Relaxed structures from a DFT study of the aqueous equilibrium [Pd(C3H4N2)(H2O)3]²⁺ ⇌ [Pd(C3H4N2)(OH)(H2O)2]⁺ + H⁺; ligand, in any protonation state: imidazole

They can include metastable forms and fragments. Learned potentials proposed many of the starting structures.

A dissolved species (3 C, 10 H, 2 N, 3 O and 1 Pd atoms, charge +2, singlet), relaxed in B3LYP-D4 in a continuum of water:
19
pbc="F F F"
Pd -0.686 0.975 0.336
C 1.706 -2.07 -1.149
C 1.218 -0.791 -1.179
N 0.343 -0.649 -0.117
C 0.297 -1.807 0.542
N 1.115 -2.68 -0.065
H 2.413 -2.587 -1.791
H 1.427 0.022 -1.869
H -0.3 -2.022 1.425
O -0.002 0.853 2.268
O -1.768 2.677 0.856
O -1.468 1.078 -1.557
H -0.296 1.604 2.816
H -1.509 0.22 -2.018
H -2.538 2.822 0.276
H -0.952 1.667 -2.138
H 0.97 0.839 2.334
H 1.266 -3.643 0.236
H -1.238 3.492 0.794

A dissolved species (3 C, 10 H, 2 N, 3 O and 1 Pd atoms, charge +2, singlet), relaxed in B3LYP-D4 in a continuum of water:
19
pbc="F F F"
Pd -0.768 0.081 -0.966
C 1.792 0.233 2.293
C 0.926 0.817 1.406
N 0.485 -0.168 0.539
C 1.064 -1.317 0.885
N 1.858 -1.097 1.944
H 2.352 0.643 3.128
H 0.591 1.847 1.329
H 0.927 -2.28 0.399
O -1.951 -1.412 -0.201
O -2.108 0.297 -2.545
O 0.441 1.506 -1.81
H 2.42 -1.81 2.409
H -2.775 -1.534 -0.708
H -2.225 -1.252 0.721
H -1.689 0.648 -3.351
H -2.836 0.913 -2.341
H 0.131 2.411 -1.623
H 1.367 1.476 -1.506

A dissolved species (3 C, 10 H, 2 N, 3 O and 1 Pd atoms, charge +2, singlet), relaxed in B3LYP-D4 in a continuum of water:
19
pbc="F F F"
Pd -0.182 -1.121 -0.385
C 0.499 2.509 1.501
C 0.258 1.161 1.52
N 0.162 0.732 0.208
C 0.34 1.785 -0.589
N 0.545 2.871 0.173
H 0.642 3.227 2.303
H 0.151 0.48 2.361
H 0.324 1.782 -1.676
O -0.497 -3.071 -1.042
O -1.747 -1.255 0.935
O 1.384 -0.981 -1.704
H -2.311 -0.46 0.966
H 2.209 -0.658 -1.296
H -1.404 -3.233 -1.361
H 1.604 -1.844 -2.1
H 0.705 3.812 -0.186
H -2.342 -1.997 0.721
H -0.339 -3.737 -0.349

A dissolved species (3 C, 10 H, 2 N, 3 O and 1 Pd atoms, charge +2, singlet), relaxed in B3LYP-D4 in a continuum of water:
19
pbc="F F F"
Pd -0.224 -1.129 -0.321
C 1.117 2.615 0.861
C 1.331 1.311 0.498
N 0.097 0.734 0.255
C -0.842 1.657 0.461
N -0.247 2.802 0.83
H 1.806 3.408 1.137
H 2.259 0.755 0.4
H -1.915 1.521 0.353
O -0.6 -3.093 -0.894
O -1.727 -1.284 1.068
O 1.284 -0.953 -1.701
H -2.104 -2.182 1.103
H 1.307 -1.702 -2.324
H 0.117 -3.704 -0.643
H 1.219 -0.15 -2.251
H -0.737 3.67 1.047
H -1.435 -1.08 1.976
H -0.708 -3.197 -1.857

A dissolved species with 12 outer waters (3 C, 34 H, 2 N, 15 O and 1 Pd atoms, charge +2, singlet), relaxed in B3LYP-D4 in a continuum of water:
55
pbc="F F F"
Pd 0.62 -0.064 -0.034
C 3.988 -2.361 -0.886
C 2.995 -1.483 -1.242
N 2.208 -1.258 -0.128
C 2.708 -1.981 0.874
N 3.784 -2.659 0.443
H 4.808 -2.788 -1.456
H 2.797 -1.005 -2.196
H 2.318 -2.025 1.887
O 1.216 0.482 1.836
O -1.043 1.158 0.04
O 0.118 -0.666 -1.918
H 0.471 0.496 2.504
H -0.861 -0.875 -2.013
H -1.19 1.693 -0.794
H 0.329 0.073 -2.565
H 1.623 1.402 1.808
H 4.361 -3.299 1.022
H -1.109 1.799 0.822
O 5.399 -4.414 1.951
H 4.908 -5.14 2.369
H 5.866 -3.983 2.685
O -1.423 2.698 2.101
H -0.769 3.422 2.218
H -1.223 2.035 2.799
O -3.122 -0.595 0.423
H -3.967 -0.124 0.485
H -2.435 0.108 0.315
O -3.424 1.039 -3.321
H -3.116 0.156 -2.995
H -3.368 0.989 -4.288
O -2.446 -1.233 -2.164
H -2.811 -1.165 -1.251
H -2.64 -2.144 -2.491
O 0.676 1.414 -3.453
H 0.51 1.306 -4.402
H -0.072 1.965 -3.116
O -2.308 -1.588 2.857
H -2.676 -1.28 1.992
H -3.08 -1.758 3.417
O -1.481 2.513 -2.204
H -1.724 3.447 -2.116
H -2.248 2.059 -2.651
O -0.765 0.484 3.608
H -0.506 0.405 4.538
H -1.36 -0.292 3.412
O 2.374 2.841 1.712
H 1.733 3.567 1.9
H 2.676 2.997 0.804
O 0.468 4.745 2.315
H 0.569 5.182 3.176
H 0.347 5.467 1.678
O -2.969 -3.766 -3.078
H -2.169 -4.22 -3.388
H -3.566 -3.776 -3.843

A dissolved species (3 C, 9 H, 2 N, 3 O and 1 Pd atoms, charge +1, singlet), relaxed in B3LYP-D4 in a continuum of water:
18
pbc="F F F"
Pd -0.602 -1.129 -0.53
C 0.985 2.227 1.355
C 0.502 0.945 1.359
N 0.13 0.622 0.066
C 0.38 1.679 -0.705
N 0.897 2.663 0.052
H 1.373 2.856 2.152
H 0.394 0.245 2.183
H 0.202 1.752 -1.775
O -1.36 -2.968 -1.215
O -2.108 -0.276 -1.452
O 0.967 -2.199 0.397
H -2.321 -2.938 -1.361
H -2.196 0.64 -1.146
H 1.845 -1.867 0.14
H 1.179 3.579 -0.294
H 0.943 -2.126 1.367
H -1.209 -3.703 -0.595

A dissolved species (3 C, 9 H, 2 N, 3 O and 1 Pd atoms, charge +1, singlet), relaxed in B3LYP-D4 in a continuum of water:
18
pbc="F F F"
Pd -1.138 0.683 -0.359
C 2.743 -0.509 0.577
C 1.774 0.446 0.415
N 0.611 -0.187 0.012
C 0.866 -1.491 -0.072
N 2.148 -1.711 0.268
H 3.783 -0.438 0.883
H 1.825 1.522 0.557
H 0.163 -2.267 -0.366
O -0.394 1.665 -1.886
O -2.093 -0.32 1.238
O -2.957 1.674 -0.728
H 2.599 -2.625 0.286
H 0.524 1.388 -2.026
H -1.713 -1.193 1.441
H -2.038 0.182 2.07
H -3.731 1.085 -0.705
H -2.972 2.096 -1.606

A dissolved species (3 C, 9 H, 2 N, 3 O and 1 Pd atoms, charge +1, singlet), relaxed in B3LYP-D4 in a continuum of water:
18
pbc="F F F"
Pd -0.997 -0.545 -0.766
C 1.289 1.384 2.136
C 0.15 0.75 1.711
N 0.319 0.411 0.38
C 1.525 0.83 0.003
N 2.132 1.419 1.049
H 1.566 1.803 3.099
H -0.761 0.515 2.255
H 1.965 0.721 -0.985
O -2.264 0.949 -0.654
O -2.438 -1.563 -1.911
O 0.275 -2.217 -1.008
H 3.065 1.828 1.027
H -1.851 1.681 -0.171
H -2.071 -2.008 -2.694
H -3.129 -0.966 -2.248
H 1.208 -2.039 -0.797
H 0.019 -2.955 -0.427

A dissolved species with 12 outer waters (3 C, 33 H, 2 N, 15 O and 1 Pd atoms, charge +1, singlet), relaxed in B3LYP-D4 in a continuum of water:
54
pbc="F F F"
Pd 0.14 -0.832 0.639
C 1.359 2.109 3.33
C 0.875 0.855 3.047
N 0.857 0.707 1.673
C 1.31 1.837 1.14
N 1.626 2.702 2.118
H 1.525 2.619 4.275
H 0.544 0.067 3.718
H 1.397 2.054 0.078
O -0.615 -2.401 -0.505
O -1.407 0.32 0.125
O 1.799 -2.015 1.074
H -1.615 -2.325 -0.63
H -2.187 -0.255 0.027
H 2.366 -2.036 0.243
H 1.906 3.684 1.941
H 2.384 -1.669 1.806
H -0.393 -3.273 -0.081
O 1.809 5.354 1.225
H 1.049 5.119 0.627
H 2.531 5.61 0.631
O 0.491 -4.474 0.784
H 0.036 -4.826 1.564
H 1.088 -3.774 1.126
O 3.127 -1.983 -1.209
H 2.382 -1.87 -1.85
H 3.538 -2.83 -1.441
O 3.42 -1.169 3.032
H 3.193 -0.263 3.301
H 4.339 -1.112 2.726
O -0.745 0.729 -2.438
H -0.135 -0.019 -2.62
H -0.987 0.615 -1.473
O -3.122 -0.461 -3.216
H -2.968 -0.987 -4.015
H -2.266 0.004 -3.044
O -3.136 -1.867 -0.849
H -3.855 -2.538 -0.778
H -3.219 -1.446 -1.74
O -0.306 4.549 -0.298
H 0.059 4.013 -1.041
H -0.833 3.909 0.237
O 0.843 -1.608 -2.711
H 0.265 -2.048 -2.046
H 0.732 -2.111 -3.532
O -1.794 2.73 1.195
H -2.74 2.919 1.113
H -1.678 1.81 0.818
O 0.726 3.036 -2.39
H 0.221 2.183 -2.427
H 1.639 2.777 -2.193
O -5.157 -3.74 -0.618
H -4.848 -4.653 -0.73
H -5.568 -3.73 0.261
